Relaxed structures from a DFT study of these cases:
- a 2-atom Cu cluster on bare TaC(100)
- a single Cu adatom on bare TaC(100)
- a 3-atom Cu cluster on bare TaC(100)
- a 4-atom Cu cluster on bare TaC(100)
- a 5-atom Cu cluster on bare TaC(100)
- a 6-atom Cu cluster on bare TaC(100)

They can include metastable forms and reference structures, such as a clean host or a free molecule. Learned potentials proposed many of the starting structures, and made any amorphous part.

A clean slab (52 C and 52 Ta atoms), relaxed in r2SCAN+rVV10 with the first 52 atoms held:
104
Lattice="11.3545 0 0 0 11.3545 0 0 0 25.2" pbc="T T F"
C 0 0 2
Ta 2.184 0.437 2
C 4.367 0.873 2
Ta 6.551 1.31 2
C 8.734 1.747 2
Ta 10.918 2.184 2
C 1.747 2.62 2
Ta 3.93 3.057 2
C 6.114 3.494 2
Ta 8.297 3.93 2
C 10.481 4.367 2
Ta 1.31 4.804 2
C 3.494 5.24 2
Ta 5.677 5.677 2
C 7.861 6.114 2
Ta 10.044 6.551 2
C 0.873 6.987 2
Ta 3.057 7.424 2
C 5.24 7.861 2
Ta 7.424 8.297 2
C 9.608 8.734 2
Ta 0.437 9.171 2
C 2.62 9.608 2
Ta 4.804 10.044 2
C 6.987 10.481 2
Ta 9.171 10.918 2
Ta 0 0 4.227
C 2.184 0.437 4.227
Ta 4.367 0.873 4.227
C 6.551 1.31 4.227
Ta 8.734 1.747 4.227
C 10.918 2.184 4.227
Ta 1.747 2.62 4.227
C 3.93 3.057 4.227
Ta 6.114 3.494 4.227
C 8.297 3.93 4.227
Ta 10.481 4.367 4.227
C 1.31 4.804 4.227
Ta 3.494 5.24 4.227
C 5.677 5.677 4.227
Ta 7.861 6.114 4.227
C 10.044 6.551 4.227
Ta 0.873 6.987 4.227
C 3.057 7.424 4.227
Ta 5.24 7.861 4.227
C 7.424 8.297 4.227
Ta 9.608 8.734 4.227
C 0.437 9.171 4.227
Ta 2.62 9.608 4.227
C 4.804 10.044 4.227
Ta 6.987 10.481 4.227
C 9.171 10.918 4.227
Ta 2.184 0.437 6.408
Ta 6.551 1.31 6.408
Ta 10.918 2.184 6.408
Ta 3.93 3.057 6.408
Ta 8.297 3.93 6.408
Ta 1.31 4.804 6.408
Ta 5.677 5.677 6.408
Ta 10.044 6.551 6.408
Ta 3.057 7.424 6.408
Ta 7.424 8.297 6.408
Ta 0.437 9.171 6.408
Ta 4.804 10.044 6.408
Ta 9.171 10.918 6.408
C 0 0 6.476
C 4.367 0.873 6.476
C 8.734 1.747 6.476
C 1.747 2.62 6.476
C 6.114 3.494 6.476
C 10.481 4.367 6.476
C 3.494 5.24 6.476
C 7.861 6.114 6.476
C 0.873 6.987 6.476
C 5.24 7.861 6.476
C 9.608 8.734 6.476
C 2.62 9.608 6.476
C 6.987 10.481 6.476
Ta 0 0 8.55
Ta 4.367 0.873 8.55
Ta 8.734 1.747 8.55
Ta 1.747 2.62 8.55
Ta 6.114 3.494 8.55
Ta 10.481 4.367 8.55
Ta 3.494 5.24 8.55
Ta 7.861 6.114 8.55
Ta 0.873 6.987 8.55
Ta 5.24 7.861 8.55
Ta 9.608 8.734 8.55
Ta 2.62 9.608 8.55
Ta 6.987 10.481 8.55
C 2.184 0.437 8.727
C 6.551 1.31 8.727
C 10.918 2.184 8.727
C 3.93 3.057 8.727
C 8.297 3.93 8.727
C 1.31 4.804 8.727
C 5.677 5.677 8.727
C 10.044 6.551 8.727
C 3.057 7.424 8.727
C 7.424 8.297 8.727
C 0.437 9.171 8.727
C 4.804 10.044 8.727
C 9.171 10.918 8.727

A slab (52 C, 1 Cu and 52 Ta atoms), relaxed in r2SCAN+rVV10 with the first 52 atoms held:
105
Lattice="11.3545 0 0 0 11.3545 0 0 0 25.2" pbc="T T F"
C 0 0 2
Ta 2.184 0.437 2
C 4.367 0.873 2
Ta 6.551 1.31 2
C 8.734 1.747 2
Ta 10.918 2.184 2
C 1.747 2.62 2
Ta 3.93 3.057 2
C 6.114 3.494 2
Ta 8.298 3.93 2
C 10.481 4.367 2
Ta 1.31 4.804 2
C 3.494 5.24 2
Ta 5.677 5.677 2
C 7.861 6.114 2
Ta 10.044 6.551 2
C 0.873 6.987 2
Ta 3.057 7.424 2
C 5.24 7.861 2
Ta 7.424 8.298 2
C 9.608 8.734 2
Ta 0.437 9.171 2
C 2.62 9.608 2
Ta 4.804 10.044 2
C 6.987 10.481 2
Ta 9.171 10.918 2
Ta 0 0 4.227
C 2.184 0.437 4.227
Ta 4.367 0.873 4.227
C 6.551 1.31 4.227
Ta 8.734 1.747 4.227
C 10.918 2.184 4.227
Ta 1.747 2.62 4.227
C 3.93 3.057 4.227
Ta 6.114 3.494 4.227
C 8.298 3.93 4.227
Ta 10.481 4.367 4.227
C 1.31 4.804 4.227
Ta 3.494 5.24 4.227
C 5.677 5.677 4.227
Ta 7.861 6.114 4.227
C 10.044 6.551 4.227
Ta 0.873 6.987 4.227
C 3.057 7.424 4.227
Ta 5.24 7.861 4.227
C 7.424 8.298 4.227
Ta 9.608 8.734 4.227
C 0.437 9.171 4.227
Ta 2.62 9.608 4.227
C 4.804 10.044 4.227
Ta 6.987 10.481 4.227
C 9.171 10.918 4.227
Ta 2.186 0.435 6.405
Ta 6.549 1.328 6.407
Ta 10.912 2.183 6.401
Ta 3.941 3.058 6.403
Ta 1.304 4.803 6.402
Ta 5.69 5.668 6.412
Ta 10.031 6.546 6.406
Ta 3.058 7.428 6.401
Ta 7.427 8.285 6.402
Ta 0.438 9.172 6.404
Ta 4.803 10.045 6.402
Ta 9.169 10.922 6.404
C 0 0.001 6.475
C 4.369 0.874 6.477
C 8.733 1.748 6.479
C 1.747 2.619 6.474
C 6.111 3.495 6.5
Ta 8.29 3.938 6.452
C 10.48 4.366 6.479
C 3.494 5.242 6.475
C 7.86 6.116 6.5
C 0.871 6.987 6.472
C 5.241 7.859 6.473
C 9.608 8.735 6.478
C 2.621 9.607 6.474
C 6.986 10.483 6.472
Ta 0.004 0.002 8.547
Ta 1.755 2.62 8.543
Ta 3.487 5.249 8.546
Ta 0.873 6.987 8.544
Ta 5.234 7.862 8.546
Ta 2.619 9.605 8.547
Ta 6.987 10.476 8.54
Ta 4.369 0.864 8.551
Ta 8.739 1.726 8.557
Ta 6.073 3.483 8.609
Ta 10.504 4.364 8.557
Ta 7.859 6.157 8.607
Ta 9.616 8.742 8.55
C 2.182 0.437 8.724
C 6.547 1.3 8.719
C 10.925 2.177 8.725
C 3.928 3.058 8.734
C 8.344 3.9 8.692
C 1.315 4.806 8.73
C 5.659 5.691 8.695
C 10.053 6.557 8.719
C 3.058 7.427 8.724
C 7.422 8.299 8.734
C 0.437 9.17 8.724
C 4.802 10.048 8.722
C 9.172 10.911 8.73
Cu 7.828 4.239 10.513

A slab (52 C, 1 Cu and 52 Ta atoms), relaxed in r2SCAN+rVV10 with the first 52 atoms held:
105
Lattice="11.3545 0 0 0 11.3545 0 0 0 25.2" pbc="T T F"
C 0 0 2
Ta 2.184 0.437 2
C 4.367 0.873 2
Ta 6.551 1.31 2
C 8.734 1.747 2
Ta 10.918 2.184 2
C 1.747 2.62 2
Ta 3.93 3.057 2
C 6.114 3.494 2
Ta 8.298 3.93 2
C 10.481 4.367 2
Ta 1.31 4.804 2
C 3.494 5.24 2
Ta 5.677 5.677 2
C 7.861 6.114 2
Ta 10.044 6.551 2
C 0.873 6.987 2
Ta 3.057 7.424 2
C 5.24 7.861 2
Ta 7.424 8.298 2
C 9.608 8.734 2
Ta 0.437 9.171 2
C 2.62 9.608 2
Ta 4.804 10.044 2
C 6.987 10.481 2
Ta 9.171 10.918 2
Ta 0 0 4.227
C 2.184 0.437 4.227
Ta 4.367 0.873 4.227
C 6.551 1.31 4.227
Ta 8.734 1.747 4.227
C 10.918 2.184 4.227
Ta 1.747 2.62 4.227
C 3.93 3.057 4.227
Ta 6.114 3.494 4.227
C 8.298 3.93 4.227
Ta 10.481 4.367 4.227
C 1.31 4.804 4.227
Ta 3.494 5.24 4.227
C 5.677 5.677 4.227
Ta 7.861 6.114 4.227
C 10.044 6.551 4.227
Ta 0.873 6.987 4.227
C 3.057 7.424 4.227
Ta 5.24 7.861 4.227
C 7.424 8.298 4.227
Ta 9.608 8.734 4.227
C 0.437 9.171 4.227
Ta 2.62 9.608 4.227
C 4.804 10.044 4.227
Ta 6.987 10.481 4.227
C 9.171 10.918 4.227
Ta 2.184 0.44 6.401
Ta 6.554 1.298 6.402
Ta 10.92 2.184 6.404
Ta 3.93 3.059 6.402
Ta 8.296 3.935 6.404
Ta 1.312 4.801 6.404
Ta 5.675 5.696 6.407
Ta 10.038 6.55 6.4
Ta 3.068 7.426 6.402
Ta 0.431 9.169 6.401
Ta 4.817 10.036 6.411
Ta 9.158 10.913 6.405
C 11.351 -0.001 6.472
C 4.368 0.873 6.473
C 8.736 1.747 6.478
C 1.748 2.62 6.473
C 6.113 3.496 6.471
C 10.481 4.368 6.475
C 3.494 5.241 6.476
C 7.859 6.115 6.479
C 0.873 6.986 6.474
C 5.238 7.863 6.501
Ta 7.418 8.305 6.456
C 9.608 8.733 6.479
C 2.622 9.609 6.476
C 6.986 10.484 6.501
Ta 0 -0.001 8.543
Ta 4.36 0.875 8.546
Ta 8.743 1.755 8.55
Ta 1.746 2.618 8.547
Ta 6.114 3.489 8.54
Ta 10.486 4.369 8.547
Ta 0.881 6.987 8.543
Ta 2.614 9.616 8.546
Ta 3.494 5.23 8.55
Ta 7.866 6.094 8.558
Ta 5.199 7.849 8.609
Ta 9.63 8.732 8.557
Ta 6.985 10.526 8.608
C 2.184 0.44 8.723
C 6.549 1.312 8.734
C 10.918 2.183 8.723
C 3.929 3.061 8.721
C 8.298 3.923 8.729
C 1.309 4.804 8.722
C 5.673 5.668 8.718
C 10.052 6.544 8.724
C 3.055 7.426 8.733
C 7.471 8.267 8.694
C 0.442 9.173 8.729
C 4.785 10.059 8.694
C 9.18 10.924 8.718
Cu 6.951 8.61 10.513

A clean slab (52 C and 52 Ta atoms), relaxed in RPBE with the first 52 atoms held:
104
Lattice="11.3545 0 0 0 11.3545 0 0 0 25.2" pbc="T T F"
C 0 0 2
Ta 2.184 0.437 2
C 4.367 0.873 2
Ta 6.551 1.31 2
C 8.734 1.747 2
Ta 10.918 2.184 2
C 1.747 2.62 2
Ta 3.93 3.057 2
C 6.114 3.494 2
Ta 8.297 3.93 2
C 10.481 4.367 2
Ta 1.31 4.804 2
C 3.494 5.24 2
Ta 5.677 5.677 2
C 7.861 6.114 2
Ta 10.044 6.551 2
C 0.873 6.987 2
Ta 3.057 7.424 2
C 5.24 7.861 2
Ta 7.424 8.297 2
C 9.608 8.734 2
Ta 0.437 9.171 2
C 2.62 9.608 2
Ta 4.804 10.044 2
C 6.987 10.481 2
Ta 9.171 10.918 2
Ta 0 0 4.227
C 2.184 0.437 4.227
Ta 4.367 0.873 4.227
C 6.551 1.31 4.227
Ta 8.734 1.747 4.227
C 10.918 2.184 4.227
Ta 1.747 2.62 4.227
C 3.93 3.057 4.227
Ta 6.114 3.494 4.227
C 8.297 3.93 4.227
Ta 10.481 4.367 4.227
C 1.31 4.804 4.227
Ta 3.494 5.24 4.227
C 5.677 5.677 4.227
Ta 7.861 6.114 4.227
C 10.044 6.551 4.227
Ta 0.873 6.987 4.227
C 3.057 7.424 4.227
Ta 5.24 7.861 4.227
C 7.424 8.297 4.227
Ta 9.608 8.734 4.227
C 0.437 9.171 4.227
Ta 2.62 9.608 4.227
C 4.804 10.044 4.227
Ta 6.987 10.481 4.227
C 9.171 10.918 4.227
Ta 2.184 0.437 6.442
Ta 6.551 1.31 6.442
Ta 10.918 2.184 6.442
Ta 3.93 3.057 6.442
Ta 8.297 3.93 6.442
Ta 1.31 4.804 6.442
Ta 5.677 5.677 6.442
Ta 10.044 6.551 6.442
Ta 3.057 7.424 6.442
Ta 7.424 8.297 6.442
Ta 0.437 9.171 6.442
Ta 4.804 10.044 6.442
Ta 9.171 10.918 6.442
C 0 0 6.504
C 4.367 0.873 6.504
C 8.734 1.747 6.504
C 1.747 2.62 6.504
C 6.114 3.494 6.504
C 10.481 4.367 6.504
C 3.494 5.24 6.504
C 7.861 6.114 6.504
C 0.873 6.987 6.504
C 5.24 7.861 6.504
C 9.608 8.734 6.504
C 2.62 9.608 6.504
C 6.987 10.481 6.504
Ta 0 0 8.607
Ta 4.367 0.873 8.607
Ta 8.734 1.747 8.607
Ta 1.747 2.62 8.607
Ta 6.114 3.494 8.607
Ta 10.481 4.367 8.607
Ta 3.494 5.24 8.607
Ta 7.861 6.114 8.607
Ta 0.873 6.987 8.607
Ta 5.24 7.861 8.607
Ta 9.608 8.734 8.607
Ta 2.62 9.608 8.607
Ta 6.987 10.481 8.607
C 2.184 0.437 8.798
C 6.551 1.31 8.798
C 10.918 2.184 8.798
C 3.93 3.057 8.798
C 8.297 3.93 8.798
C 1.31 4.804 8.798
C 5.677 5.677 8.798
C 10.044 6.551 8.798
C 3.057 7.424 8.798
C 7.424 8.297 8.798
C 0.437 9.171 8.798
C 4.804 10.044 8.798
C 9.171 10.918 8.798

A slab (52 C, 1 Cu and 52 Ta atoms), relaxed in RPBE with the first 52 atoms held:
105
Lattice="11.3545 0 0 0 11.3545 0 0 0 25.2" pbc="T T F"
C 0 0 2
Ta 2.184 0.437 2
C 4.367 0.873 2
Ta 6.551 1.31 2
C 8.734 1.747 2
Ta 10.918 2.184 2
C 1.747 2.62 2
Ta 3.93 3.057 2
C 6.114 3.494 2
Ta 8.298 3.93 2
C 10.481 4.367 2
Ta 1.31 4.804 2
C 3.494 5.24 2
Ta 5.677 5.677 2
C 7.861 6.114 2
Ta 10.044 6.551 2
C 0.873 6.987 2
Ta 3.057 7.424 2
C 5.24 7.861 2
Ta 7.424 8.298 2
C 9.608 8.734 2
Ta 0.437 9.171 2
C 2.62 9.608 2
Ta 4.804 10.044 2
C 6.987 10.481 2
Ta 9.171 10.918 2
Ta 0 0 4.227
C 2.184 0.437 4.227
Ta 4.367 0.873 4.227
C 6.551 1.31 4.227
Ta 8.734 1.747 4.227
C 10.918 2.184 4.227
Ta 1.747 2.62 4.227
C 3.93 3.057 4.227
Ta 6.114 3.494 4.227
C 8.298 3.93 4.227
Ta 10.481 4.367 4.227
C 1.31 4.804 4.227
Ta 3.494 5.24 4.227
C 5.677 5.677 4.227
Ta 7.861 6.114 4.227
C 10.044 6.551 4.227
Ta 0.873 6.987 4.227
C 3.057 7.424 4.227
Ta 5.24 7.861 4.227
C 7.424 8.298 4.227
Ta 9.608 8.734 4.227
C 0.437 9.171 4.227
Ta 2.62 9.608 4.227
C 4.804 10.044 4.227
Ta 6.987 10.481 4.227
C 9.171 10.918 4.227
Ta 2.184 0.439 6.438
Ta 6.553 1.298 6.439
Ta 10.918 2.184 6.44
Ta 3.93 3.058 6.437
Ta 8.296 3.933 6.439
Ta 1.313 4.802 6.439
Ta 5.676 5.692 6.441
Ta 10.039 6.55 6.435
Ta 3.067 7.425 6.439
Ta 0.432 9.17 6.437
Ta 4.814 10.037 6.445
Ta 9.16 10.914 6.439
C 11.352 0 6.499
C 4.368 0.872 6.5
C 8.735 1.747 6.505
C 1.747 2.62 6.5
C 6.113 3.495 6.498
C 10.481 4.368 6.501
C 3.495 5.241 6.503
C 7.859 6.115 6.504
C 0.874 6.986 6.501
C 5.24 7.862 6.525
Ta 7.419 8.302 6.478
C 9.606 8.734 6.504
C 2.621 9.609 6.502
C 6.987 10.481 6.525
Ta 0.001 0 8.6
Ta 4.362 0.875 8.602
Ta 8.74 1.752 8.607
Ta 1.746 2.619 8.604
Ta 6.114 3.489 8.596
Ta 10.484 4.368 8.603
Ta 3.494 5.234 8.607
Ta 7.865 6.098 8.612
Ta 0.88 6.987 8.599
Ta 9.625 8.731 8.611
Ta 2.615 9.613 8.603
Ta 5.211 7.852 8.663
Ta 6.986 10.513 8.662
C 2.184 0.439 8.794
C 6.549 1.312 8.806
C 10.918 2.183 8.795
C 3.929 3.061 8.792
C 8.298 3.924 8.799
C 1.309 4.804 8.793
C 5.675 5.668 8.787
C 10.05 6.545 8.792
C 3.054 7.425 8.805
C 7.457 8.275 8.792
C 0.44 9.172 8.799
C 4.787 10.057 8.761
C 9.18 10.923 8.786
Cu 6.935 8.623 10.687

A clean slab (52 C and 52 Ta atoms), relaxed in PBEsol with the first 52 atoms held:
104
Lattice="11.3545 0 0 0 11.3545 0 0 0 25.2" pbc="T T F"
C 0 0 2
Ta 2.184 0.437 2
C 4.367 0.873 2
Ta 6.551 1.31 2
C 8.734 1.747 2
Ta 10.918 2.184 2
C 1.747 2.62 2
Ta 3.93 3.057 2
C 6.114 3.494 2
Ta 8.297 3.93 2
C 10.481 4.367 2
Ta 1.31 4.804 2
C 3.494 5.24 2
Ta 5.677 5.677 2
C 7.861 6.114 2
Ta 10.044 6.551 2
C 0.873 6.987 2
Ta 3.057 7.424 2
C 5.24 7.861 2
Ta 7.424 8.297 2
C 9.608 8.734 2
Ta 0.437 9.171 2
C 2.62 9.608 2
Ta 4.804 10.044 2
C 6.987 10.481 2
Ta 9.171 10.918 2
Ta 0 0 4.227
C 2.184 0.437 4.227
Ta 4.367 0.873 4.227
C 6.551 1.31 4.227
Ta 8.734 1.747 4.227
C 10.918 2.184 4.227
Ta 1.747 2.62 4.227
C 3.93 3.057 4.227
Ta 6.114 3.494 4.227
C 8.297 3.93 4.227
Ta 10.481 4.367 4.227
C 1.31 4.804 4.227
Ta 3.494 5.24 4.227
C 5.677 5.677 4.227
Ta 7.861 6.114 4.227
C 10.044 6.551 4.227
Ta 0.873 6.987 4.227
C 3.057 7.424 4.227
Ta 5.24 7.861 4.227
C 7.424 8.297 4.227
Ta 9.608 8.734 4.227
C 0.437 9.171 4.227
Ta 2.62 9.608 4.227
C 4.804 10.044 4.227
Ta 6.987 10.481 4.227
C 9.171 10.918 4.227
Ta 2.184 0.437 6.398
Ta 6.551 1.31 6.398
Ta 10.918 2.184 6.398
Ta 3.93 3.057 6.398
Ta 8.297 3.93 6.398
Ta 1.31 4.804 6.398
Ta 5.677 5.677 6.398
Ta 10.044 6.551 6.398
Ta 3.057 7.424 6.398
Ta 7.424 8.297 6.398
Ta 0.437 9.171 6.398
Ta 4.804 10.044 6.398
Ta 9.171 10.918 6.398
C 0 0 6.46
C 4.367 0.873 6.46
C 8.734 1.747 6.46
C 1.747 2.62 6.46
C 6.114 3.494 6.46
C 10.481 4.367 6.46
C 3.494 5.24 6.46
C 7.861 6.114 6.46
C 0.873 6.987 6.46
C 5.24 7.861 6.46
C 9.608 8.734 6.46
C 2.62 9.608 6.46
C 6.987 10.481 6.46
Ta 0 0 8.527
Ta 4.367 0.873 8.527
Ta 8.734 1.747 8.527
Ta 1.747 2.62 8.527
Ta 6.114 3.494 8.527
Ta 10.481 4.367 8.527
Ta 3.494 5.24 8.527
Ta 7.861 6.114 8.527
Ta 0.873 6.987 8.527
Ta 5.24 7.861 8.527
Ta 9.608 8.734 8.527
Ta 2.62 9.608 8.527
Ta 6.987 10.481 8.527
C 2.184 0.437 8.702
C 6.551 1.31 8.702
C 10.918 2.184 8.702
C 3.93 3.057 8.702
C 8.297 3.93 8.702
C 1.31 4.804 8.702
C 5.677 5.677 8.702
C 10.044 6.551 8.702
C 3.057 7.424 8.702
C 7.424 8.297 8.702
C 0.437 9.171 8.702
C 4.804 10.044 8.702
C 9.171 10.918 8.702

A slab (52 C, 1 Cu and 52 Ta atoms), relaxed in PBEsol with the first 52 atoms held:
105
Lattice="11.3545 0 0 0 11.3545 0 0 0 25.2" pbc="T T F"
C 0 0 2
Ta 2.184 0.437 2
C 4.367 0.873 2
Ta 6.551 1.31 2
C 8.734 1.747 2
Ta 10.918 2.184 2
C 1.747 2.62 2
Ta 3.93 3.057 2
C 6.114 3.494 2
Ta 8.298 3.93 2
C 10.481 4.367 2
Ta 1.31 4.804 2
C 3.494 5.24 2
Ta 5.677 5.677 2
C 7.861 6.114 2
Ta 10.044 6.551 2
C 0.873 6.987 2
Ta 3.057 7.424 2
C 5.24 7.861 2
Ta 7.424 8.298 2
C 9.608 8.734 2
Ta 0.437 9.171 2
C 2.62 9.608 2
Ta 4.804 10.044 2
C 6.987 10.481 2
Ta 9.171 10.918 2
Ta 0 0 4.227
C 2.184 0.437 4.227
Ta 4.367 0.873 4.227
C 6.551 1.31 4.227
Ta 8.734 1.747 4.227
C 10.918 2.184 4.227
Ta 1.747 2.62 4.227
C 3.93 3.057 4.227
Ta 6.114 3.494 4.227
C 8.298 3.93 4.227
Ta 10.481 4.367 4.227
C 1.31 4.804 4.227
Ta 3.494 5.24 4.227
C 5.677 5.677 4.227
Ta 7.861 6.114 4.227
C 10.044 6.551 4.227
Ta 0.873 6.987 4.227
C 3.057 7.424 4.227
Ta 5.24 7.861 4.227
C 7.424 8.298 4.227
Ta 9.608 8.734 4.227
C 0.437 9.171 4.227
Ta 2.62 9.608 4.227
C 4.804 10.044 4.227
Ta 6.987 10.481 4.227
C 9.171 10.918 4.227
Ta 2.184 0.44 6.393
Ta 6.553 1.301 6.394
Ta 10.919 2.185 6.395
Ta 3.929 3.055 6.394
Ta 8.296 3.934 6.396
Ta 1.313 4.802 6.395
Ta 5.677 5.692 6.399
Ta 10.038 6.552 6.392
Ta 3.064 7.424 6.393
Ta 7.417 8.303 6.431
Ta 0.43 9.17 6.394
Ta 4.816 10.035 6.403
Ta 9.16 10.914 6.397
C 11.352 0 6.456
C 4.368 0.87 6.458
C 8.735 1.747 6.461
C 1.747 2.62 6.457
C 6.112 3.496 6.456
C 10.481 4.369 6.458
C 3.496 5.239 6.459
C 7.86 6.115 6.462
C 0.872 6.986 6.458
C 5.236 7.86 6.479
C 9.605 8.734 6.463
C 2.621 9.609 6.459
C 6.987 10.485 6.479
Ta 0 0 8.522
Ta 4.361 0.874 8.524
Ta 8.741 1.754 8.527
Ta 1.746 2.617 8.525
Ta 6.114 3.489 8.518
Ta 10.485 4.368 8.525
Ta 3.494 5.231 8.527
Ta 7.866 6.094 8.535
Ta 0.88 6.987 8.52
Ta 9.63 8.733 8.535
Ta 2.614 9.614 8.524
Ta 5.2 7.848 8.575
Ta 6.985 10.524 8.575
C 2.184 0.439 8.699
C 6.548 1.312 8.709
C 10.918 2.183 8.7
C 3.928 3.06 8.698
C 8.298 3.923 8.705
C 1.308 4.803 8.698
C 5.673 5.667 8.695
C 10.051 6.544 8.7
C 3.054 7.425 8.708
C 7.467 8.269 8.665
C 0.442 9.172 8.706
C 4.787 10.057 8.675
C 9.18 10.923 8.694
Cu 6.97 8.599 10.473

A slab (52 C, 2 Cu and 52 Ta atoms), relaxed in r2SCAN+rVV10 with the first 52 atoms held:
106
Lattice="11.3545 0 0 0 11.3545 0 0 0 25.2" pbc="T T F"
C 0 0 2
Ta 2.184 0.437 2
C 4.367 0.873 2
Ta 6.551 1.31 2
C 8.734 1.747 2
Ta 10.918 2.184 2
C 1.747 2.62 2
Ta 3.93 3.057 2
C 6.114 3.494 2
Ta 8.298 3.93 2
C 10.481 4.367 2
Ta 1.31 4.804 2
C 3.494 5.24 2
Ta 5.677 5.677 2
C 7.861 6.114 2
Ta 10.044 6.551 2
C 0.873 6.987 2
Ta 3.057 7.424 2
C 5.24 7.861 2
Ta 7.424 8.298 2
C 9.608 8.734 2
Ta 0.437 9.171 2
C 2.62 9.608 2
Ta 4.804 10.044 2
C 6.987 10.481 2
Ta 9.171 10.918 2
Ta 0 0 4.227
C 2.184 0.437 4.227
Ta 4.367 0.873 4.227
C 6.551 1.31 4.227
Ta 8.734 1.747 4.227
C 10.918 2.184 4.227
Ta 1.747 2.62 4.227
C 3.93 3.057 4.227
Ta 6.114 3.494 4.227
C 8.298 3.93 4.227
Ta 10.481 4.367 4.227
C 1.31 4.804 4.227
Ta 3.494 5.24 4.227
C 5.677 5.677 4.227
Ta 7.861 6.114 4.227
C 10.044 6.551 4.227
Ta 0.873 6.987 4.227
C 3.057 7.424 4.227
Ta 5.24 7.861 4.227
C 7.424 8.298 4.227
Ta 9.608 8.734 4.227
C 0.437 9.171 4.227
Ta 2.62 9.608 4.227
C 4.804 10.044 4.227
Ta 6.987 10.481 4.227
C 9.171 10.918 4.227
Ta 2.2 0.437 6.405
Ta 10.917 2.183 6.393
Ta 3.936 3.043 6.406
Ta 8.298 3.925 6.398
Ta 1.306 4.806 6.399
Ta 5.677 5.677 6.384
Ta 10.048 6.548 6.399
Ta 3.057 7.429 6.398
Ta 7.418 8.31 6.406
Ta 0.438 9.171 6.393
Ta 9.155 10.917 6.405
C 0 0 6.47
C 4.361 0.877 6.491
Ta 6.534 1.288 6.464
C 8.733 1.745 6.49
C 1.747 2.622 6.471
C 6.115 3.492 6.491
C 10.479 4.365 6.473
C 3.494 5.24 6.473
C 7.861 6.114 6.473
C 0.875 6.989 6.473
C 5.239 7.861 6.491
C 9.608 8.732 6.47
C 2.621 9.609 6.49
Ta 4.82 10.065 6.465
C 6.993 10.477 6.491
Ta 0 0 8.538
Ta 1.724 2.634 8.542
Ta 10.475 4.374 8.545
Ta 3.49 5.237 8.541
Ta 7.865 6.117 8.541
Ta 0.879 6.98 8.545
Ta 9.63 8.72 8.541
Ta 4.294 0.921 8.617
Ta 8.763 1.755 8.568
Ta 6.115 3.525 8.566
Ta 5.24 7.829 8.566
Ta 2.592 9.599 8.568
Ta 7.06 10.432 8.617
C 2.173 0.443 8.723
C 6.585 1.357 8.66
C 10.924 2.185 8.726
C 3.922 3.067 8.722
C 8.305 3.935 8.725
C 1.31 4.807 8.721
C 5.677 5.677 8.736
C 10.044 6.547 8.721
C 3.05 7.419 8.725
C 7.433 8.287 8.721
C 0.431 9.169 8.726
C 4.769 9.997 8.66
C 9.182 10.911 8.723
Cu 6.315 0.964 10.501
Cu 5.04 10.39 10.501

A slab (52 C, 2 Cu and 52 Ta atoms), relaxed in RPBE with the first 52 atoms held:
106
Lattice="11.3545 0 0 0 11.3545 0 0 0 25.2" pbc="T T F"
C 0 0 2
Ta 2.184 0.437 2
C 4.367 0.873 2
Ta 6.551 1.31 2
C 8.734 1.747 2
Ta 10.918 2.184 2
C 1.747 2.62 2
Ta 3.93 3.057 2
C 6.114 3.494 2
Ta 8.298 3.93 2
C 10.481 4.367 2
Ta 1.31 4.804 2
C 3.494 5.24 2
Ta 5.677 5.677 2
C 7.861 6.114 2
Ta 10.044 6.551 2
C 0.873 6.987 2
Ta 3.057 7.424 2
C 5.24 7.861 2
Ta 7.424 8.298 2
C 9.608 8.734 2
Ta 0.437 9.171 2
C 2.62 9.608 2
Ta 4.804 10.044 2
C 6.987 10.481 2
Ta 9.171 10.918 2
Ta 0 0 4.227
C 2.184 0.437 4.227
Ta 4.367 0.873 4.227
C 6.551 1.31 4.227
Ta 8.734 1.747 4.227
C 10.918 2.184 4.227
Ta 1.747 2.62 4.227
C 3.93 3.057 4.227
Ta 6.114 3.494 4.227
C 8.298 3.93 4.227
Ta 10.481 4.367 4.227
C 1.31 4.804 4.227
Ta 3.494 5.24 4.227
C 5.677 5.677 4.227
Ta 7.861 6.114 4.227
C 10.044 6.551 4.227
Ta 0.873 6.987 4.227
C 3.057 7.424 4.227
Ta 5.24 7.861 4.227
C 7.424 8.298 4.227
Ta 9.608 8.734 4.227
C 0.437 9.171 4.227
Ta 2.62 9.608 4.227
C 4.804 10.044 4.227
Ta 6.987 10.481 4.227
C 9.171 10.918 4.227
Ta 2.198 0.436 6.441
Ta 10.917 2.183 6.428
Ta 3.936 3.045 6.442
Ta 8.298 3.925 6.433
Ta 1.308 4.805 6.434
Ta 5.677 5.677 6.419
Ta 10.047 6.549 6.434
Ta 3.056 7.429 6.433
Ta 7.418 8.309 6.442
Ta 0.438 9.171 6.428
Ta 9.156 10.918 6.441
C 0 0 6.497
C 4.363 0.876 6.518
Ta 6.538 1.292 6.49
C 8.733 1.746 6.517
C 1.747 2.621 6.498
C 6.115 3.493 6.517
C 10.48 4.366 6.5
C 3.493 5.24 6.5
C 7.861 6.114 6.5
C 0.875 6.988 6.5
C 5.239 7.861 6.517
C 9.607 8.733 6.498
C 2.621 9.608 6.517
Ta 4.817 10.062 6.49
C 6.992 10.478 6.518
Ta 0 0 8.595
Ta 8.761 1.754 8.624
Ta 1.731 2.631 8.598
Ta 6.114 3.522 8.622
Ta 10.477 4.372 8.602
Ta 3.49 5.238 8.598
Ta 7.865 6.116 8.598
Ta 0.877 6.982 8.601
Ta 5.241 7.832 8.622
Ta 9.624 8.723 8.598
Ta 2.593 9.601 8.624
Ta 4.31 0.911 8.67
C 6.579 1.348 8.739
C 4.776 10.006 8.738
Ta 7.044 10.443 8.67
C 2.173 0.442 8.793
C 10.924 2.185 8.798
C 3.923 3.067 8.792
C 8.305 3.935 8.796
C 1.311 4.806 8.792
C 5.677 5.677 8.807
C 10.044 6.548 8.792
C 3.05 7.419 8.795
C 7.431 8.287 8.792
C 0.43 9.169 8.798
C 9.182 10.912 8.793
Cu 6.33 0.99 10.649
Cu 5.023 10.364 10.649
